Relaxed structures from a DFT study of C at the asymmetric 35.4° grain boundary (1 -4 1)/(-11 -4 5) (Σ27) in bcc Mo

They can include metastable forms and reference structures, such as a clean host or a free molecule. Learned potentials proposed many of the starting structures, and made any amorphous part.

A form of the boundary (C8Mo248), relaxed in r2SCAN:
256
Lattice="10.4499 0 0.0115 0.475 12.0915 -0.0024 -3.9749 1.722 31.3454" pbc="T T T"
Mo 3.082 3.483 0.329
Mo 8.31 3.482 0.318
Mo 4.988 7.493 0.396
Mo 10.212 7.494 0.393
Mo 1.662 11.529 0.383
Mo 6.891 11.526 0.378
Mo 0.237 2.359 1.075
Mo 5.46 2.36 1.064
Mo 2.135 6.382 1.144
Mo 7.36 6.383 1.133
Mo 4.038 10.394 1.153
Mo 9.264 10.394 1.151
Mo 2.612 1.237 1.817
Mo 7.838 1.233 1.806
Mo 4.501 5.271 1.849
Mo 9.73 5.27 1.847
Mo 1.183 9.278 1.909
Mo 6.409 9.278 1.906
Mo 1.658 4.163 2.577
Mo 6.88 4.157 2.557
Mo 0.247 12.195 2.59
Mo 5.465 12.192 2.585
Mo 3.556 8.163 2.672
Mo 8.781 8.165 2.666
Mo 4.015 3.048 3.286
Mo 9.259 3.044 3.26
Mo 2.611 11.061 3.348
Mo 0.693 7.061 3.394
Mo 5.917 7.062 3.377
Mo 7.843 11.065 3.35
Mo 1.2 1.908 4.005
Mo 6.44 1.891 3.957
Mo 3.059 5.948 4.141
Mo 8.289 5.962 4.117
Mo 4.99 9.943 4.134
Mo 10.222 9.952 4.139
Mo 3.576 0.774 4.725
Mo 8.8 0.794 4.724
Mo 0.165 4.845 4.812
Mo 5.407 4.855 4.779
Mo 2.119 8.825 4.927
Mo 7.348 8.841 4.909
Mo 7.794 3.772 5.485
Mo 2.561 3.809 5.555
Mo 1.221 11.755 5.553
Mo 6.471 11.768 5.551
Mo 4.477 7.691 5.696
Mo 9.703 7.689 5.702
Mo -0.184 2.635 6.124
Mo 5 2.598 6.071
Mo 6.727 6.505 6.347
Mo 3.546 10.605 6.312
Mo 8.79 10.624 6.32
Mo 1.474 6.441 6.417
Mo 2.307 1.613 6.894
Mo 7.494 1.647 6.89
C 6.175 4.48 7.043
C 0.705 4.5 7.081
Mo 0.762 9.542 7.203
Mo 6.01 9.548 7.198
Mo 4.187 5.233 7.448
C 3.55 3.238 7.537
Mo 9.198 5.175 7.488
C 7.417 3.844 7.637
Mo 5.076 12.298 7.61
Mo -0.179 12.428 7.588
Mo 2.936 7.897 7.813
Mo 8.177 7.928 7.811
Mo 5.515 2.778 8.576
Mo 0.351 2.853 8.572
Mo 2.198 12.193 8.728
Mo 7.44 12.216 8.742
Mo 0.031 7.687 8.964
Mo 5.271 7.71 8.969
Mo 3.738 10.103 9.02
Mo 8.977 10.118 9.025
Mo 1.417 5.394 9.078
Mo 6.674 5.419 9.138
Mo 2.835 3.109 9.52
Mo 8.1 3.103 9.589
Mo -1.054 0.839 10.031
Mo 4.163 0.825 10.023
Mo 0.857 10.549 10.138
Mo 6.09 10.558 10.143
Mo 3.77 5.969 10.397
Mo 9.005 5.979 10.423
Mo 2.312 8.244 10.361
Mo 7.534 8.258 10.364
Mo -0.046 3.7 10.899
Mo 5.162 3.698 10.907
Mo 6.558 1.343 11.145
Mo 1.331 1.336 11.154
Mo 3.23 11.089 11.432
Mo 8.455 11.099 11.434
Mo -0.531 8.768 11.596
Mo 4.689 8.767 11.593
Mo 0.901 6.484 11.766
Mo 6.12 6.493 11.772
Mo 2.317 4.214 12.035
Mo 7.537 4.204 12.015
Mo -1.507 1.875 12.367
Mo 3.709 1.882 12.363
Mo 0.392 11.616 12.628
Mo 5.612 11.618 12.624
Mo 1.83 9.303 12.838
Mo 7.057 9.306 12.84
Mo 3.264 7.005 13.039
Mo 8.488 6.999 13.033
Mo -0.541 4.73 13.283
Mo 4.683 4.732 13.276
Mo 0.878 2.394 13.575
Mo 6.101 2.395 13.57
Mo 2.772 12.16 13.847
Mo 7.996 12.158 13.847
Mo -1.017 9.822 14.091
Mo 4.211 9.824 14.095
Mo 0.409 7.528 14.314
Mo 5.635 7.526 14.31
Mo 1.828 5.234 14.528
Mo 7.055 5.233 14.531
Mo 3.251 2.934 14.791
Mo 8.474 2.935 14.788
Mo -0.074 12.683 15.064
Mo 5.149 12.686 15.061
Mo 1.36 10.355 15.329
Mo 6.583 10.356 15.328
Mo 2.781 8.044 15.559
Mo 8.006 8.046 15.562
Mo -1.056 5.767 15.792
Mo 4.169 5.769 15.795
Mo 0.367 3.457 16.027
Mo 5.59 3.458 16.025
Mo 1.801 1.128 16.294
Mo 7.024 1.131 16.29
Mo -1.524 10.878 16.567
Mo 3.699 10.879 16.564
Mo -0.105 8.58 16.824
Mo 5.122 8.579 16.827
Mo 1.315 6.287 17.044
Mo 6.541 6.286 17.041
Mo 2.74 3.99 17.26
Mo 7.967 3.992 17.264
Mo -1.046 1.655 17.508
Mo 4.178 1.654 17.507
Mo 0.849 11.419 17.785
Mo 6.072 11.42 17.779
Mo 2.267 9.081 18.079
Mo 7.491 9.084 18.072
Mo -1.538 6.814 18.321
Mo 3.686 6.808 18.316
Mo -0.106 4.508 18.515
Mo 5.12 4.51 18.516
Mo 1.338 2.195 18.73
Mo 6.558 2.198 18.726
Mo 3.241 11.931 18.992
Mo 8.457 11.939 18.987
Mo -0.587 9.609 19.339
Mo 4.633 9.599 19.32
Mo 0.83 7.32 19.583
Mo 6.049 7.329 19.588
Mo 2.261 5.047 19.762
Mo 7.481 5.046 19.758
Mo -1.505 2.715 19.921
Mo 3.72 2.725 19.923
Mo 0.392 12.471 20.209
Mo 5.619 12.478 20.201
Mo 1.788 10.116 20.448
Mo 6.996 10.114 20.455
Mo -2.055 7.835 20.932
Mo -0.584 5.556 20.99
Mo 4.638 5.57 20.993
Mo 3.18 7.844 20.958
Mo 0.86 3.256 21.211
Mo 6.093 3.265 21.217
Mo 2.787 12.989 21.331
Mo 8.004 12.974 21.323
Mo -1.15 10.71 21.765
Mo 4.115 10.705 21.835
Mo 0.276 8.395 22.217
Mo -2.027 3.696 22.33
Mo 3.212 3.71 22.335
Mo 5.533 8.419 22.276
Mo 1.679 6.104 22.385
Mo 6.919 6.126 22.391
Mo -0.49 1.598 22.613
Mo 4.752 1.621 22.626
Mo 1.435 11.036 22.778
Mo 6.599 10.96 22.782
Mo -1.227 5.885 23.543
Mo 4.014 5.916 23.542
Mo 1.874 1.515 23.745
C -0.467 9.969 23.717
Mo 7.129 1.385 23.767
C 3.4 10.575 23.817
Mo -2.248 8.638 23.867
Mo 2.763 8.581 23.906
Mo 0.94 4.265 24.157
Mo 6.188 4.271 24.152
C 0.775 9.333 24.312
C 6.245 9.314 24.274
Mo -0.544 12.167 24.465
Mo 4.643 12.2 24.46
Mo 5.476 7.372 24.937
Mo -1.84 3.189 25.034
Mo 3.404 3.208 25.043
Mo 0.223 7.309 25.007
Mo 7.134 11.178 25.231
Mo 1.95 11.215 25.284
Mo -2.753 6.125 25.652
Mo 2.473 6.123 25.658
Mo 0.479 2.046 25.804
Mo 5.729 2.059 25.801
Mo 4.389 10.005 25.799
Mo -0.844 10.042 25.869
Mo -0.398 4.972 26.445
Mo 4.831 4.989 26.428
Mo 6.785 8.969 26.543
Mo 1.543 8.959 26.576
Mo -1.85 13.019 26.631
Mo 3.374 13.04 26.63
Mo -3.272 3.861 27.216
Mo 1.96 3.87 27.221
Mo -1.339 7.851 27.238
Mo 3.891 7.865 27.214
Mo 5.75 11.906 27.349
Mo 0.51 11.922 27.398
Mo -0.893 2.749 28.004
Mo 4.339 2.752 28.006
Mo 1.033 6.752 27.977
Mo 6.257 6.752 27.961
Mo -2.309 10.77 28.095
Mo 2.935 10.765 28.069
Mo -1.831 5.648 28.689
Mo 3.394 5.651 28.682
Mo 1.485 1.622 28.769
Mo 6.703 1.619 28.764
Mo 0.07 9.656 28.798
Mo 5.292 9.651 28.777
Mo 0.542 4.535 29.449
Mo 5.767 4.535 29.445
Mo -2.78 8.543 29.508
Mo 2.449 8.542 29.505
Mo -0.888 12.581 29.549
Mo 4.338 12.577 29.537
Mo -2.314 3.419 30.203
Mo 2.912 3.419 30.202
Mo -0.41 7.43 30.221
Mo 4.815 7.431 30.211
Mo 1.49 11.453 30.291
Mo 6.713 11.454 30.279
Mo 0.059 2.287 30.976
Mo 5.288 2.284 30.972
Mo -3.262 6.32 30.961
Mo 1.962 6.32 30.958
Mo -1.36 10.331 31.036
Mo 3.868 10.33 31.026
